Relaxed crystal structures

AlPO4 (R-3), relaxed in r2SCAN+rVV10:
{"group": "R-3", "cell": {"a": 13.789, "c": 14.929}, "sites": [["Al", "18f", 0.997, 0.2263, 0.1032], ["P", "18f", 0.771, -0.0033, 0.1074], ["O", "18f", 0.8923, 0.0888, 0.123], ["O", "18f", 0.9748, 0.318, 0.1671], ["O", "18f", 0.1248, 0.2404, 0.1322], ["O", "18f", -0.0034, 0.2578, 0.9906]]}

AlPO4 (R-3), relaxed in r2SCAN:
{"group": "R-3", "cell": {"a": 13.781, "c": 15.008}, "sites": [["Al", "18f", 0.9972, 0.2274, 0.1026], ["P", "18f", 0.7701, -0.0031, 0.1065], ["O", "18f", 0.8911, 0.0902, 0.1219], ["O", "18f", 0.9762, 0.3192, 0.1674], ["O", "18f", 0.1246, 0.2395, 0.1305], ["O", "18f", -0.0032, 0.2598, 0.9907]]}

AlPO4 (Fddd), relaxed in r2SCAN+rVV10:
{"group": "Fddd", "origin": 1, "cell": {"a": 13.909, "b": 13.696, "c": 10.369}, "sites": [["Al", "16e", 0.1592, 0, 0], ["P", "16f", 0, 0.1655, 0], ["O", "32h", 0.0878, 0.8983, 0.0275], ["O", "32h", 0.2315, 0.9804, 0.8666]]}

AlPO4 (I-4), relaxed in r2SCAN+rVV10:
{"group": "I-4", "cell": {"a": 8.915, "c": 14.043}, "sites": [["Al", "8g", 0.2413, 0.0602, 0.1088], ["P", "8g", 0.2472, 0.0553, 0.8906], ["Al", "2c", 0, 0.5, 0.25], ["P", "2d", 0, 0.5, 0.75], ["O", "8g", 0.3881, 0.0851, 0.1878], ["O", "8g", 0.3714, 0.0953, 0.8208], ["O", "8g", 0.3065, 0.0732, 0.9921], ["O", "8g", 0.1072, 0.1987, 0.1264], ["O", "8g", 0.1608, 0.8851, 0.1255]]}

AlPO4 (I4/m), relaxed in r2SCAN+rVV10:
{"group": "I4/m", "cell": {"a": 13.118, "c": 5.312}, "sites": [["Al", "8h", 0.1209, 0.2924, 0], ["P", "8h", 0.2902, 0.1157, 0], ["O", "8h", 0.9946, 0.2541, 0], ["O", "8h", 0.1964, 0.1843, 0], ["O", "16i", 0.1452, 0.3647, 0.2664]]}

AlPO4 (I-4), relaxed in r2SCAN+rVV10:
{"group": "I-4", "cell": {"a": 13.073, "c": 5.134}, "sites": [["Al", "8g", 0.1207, 0.2087, 0.1868], ["P", "8g", 0.1156, 0.7885, 0.313], ["O", "8g", 0.0054, 0.7617, 0.2493], ["O", "8g", 0.121, 0.8314, 0.5892], ["O", "8g", 0.1308, 0.1562, 0.8769], ["O", "8g", 0.1789, 0.6908, 0.2907]]}

AlPO4 (Pna21), relaxed in r2SCAN+rVV10:
{"group": "Pna2_1", "cell": {"a": 9.452, "b": 8.152, "c": 5.12}, "sites": [["P", "4a", 0.3735, 0.3321, 0.2492], ["Al", "4a", 0.1847, 0.0336, 0.2494], ["O", "4a", 0.0341, 0.1557, 0.2231], ["O", "4a", 0.3305, 0.1564, 0.1852], ["O", "4a", 0.1977, -0.0472, 0.5621], ["O", "4a", 0.1735, 0.8725, 0.0278]]}

AlPO4 (P-4n2), relaxed in r2SCAN+rVV10:
{"group": "P-4n2", "cell": {"a": 8.763, "c": 4.98}, "sites": [["Al", "4g", 0.1739, 0.6739, 0.25], ["P", "4f", 0.1776, 0.3224, 0.25], ["O", "8i", 0.2, 0.4855, 0.3523], ["O", "8i", 0.2117, 0.7929, 0.5197]]}

AlPO4 (P-43n), relaxed in r2SCAN+rVV10:
{"group": "P-43n", "cell": {"a": 8.804}, "sites": [["Al", "6d", 0.25, 0, 0.5], ["P", "6c", 0.25, 0.5, 0], ["O", "24i", 0.1345, 0.1521, 0.4512]]}

AlPO4 (C2), relaxed in r2SCAN+rVV10:
{"group": "C2", "cell": {"a": 17.321, "b": 5.031, "c": 11.907, "beta": 132.01}, "sites": [["Al", "4c", 0.1144, 0, 0.3557], ["Al", "4c", 0.1738, 0.3563, 0.8047], ["P", "4c", 0.1119, 0.8554, 0.8782], ["P", "4c", 0.1704, 0.5011, 0.5465], ["O", "4c", 0.005, 0.9262, 0.8207], ["O", "4c", 0.112, 0.5659, 0.8397], ["O", "4c", 0.1137, 0.3231, 0.407], ["O", "4c", 0.1377, 0.0316, 0.8017], ["O", "4c", 0.1378, 0.4289, 0.6335], ["O", "4c", 0.1406, 0.7897, 0.4944], ["O", "4c", 0.1921, 0.8962, 0.0493], ["O", "4c", 0.2118, 0.9639, 0.3502]]}

AlPO4 (P3221), relaxed in r2SCAN+rVV10:
{"group": "P3_221", "cell": {"a": 4.894, "c": 10.893}, "sites": [["Al", "3a", 0.4611, 0, "2/3"], ["P", "3b", 0.4604, 0, "1/6"], ["O", "6c", 0.1124, 0.6983, 0.7277], ["O", "6c", 0.1442, 0.7333, 0.2132]]}
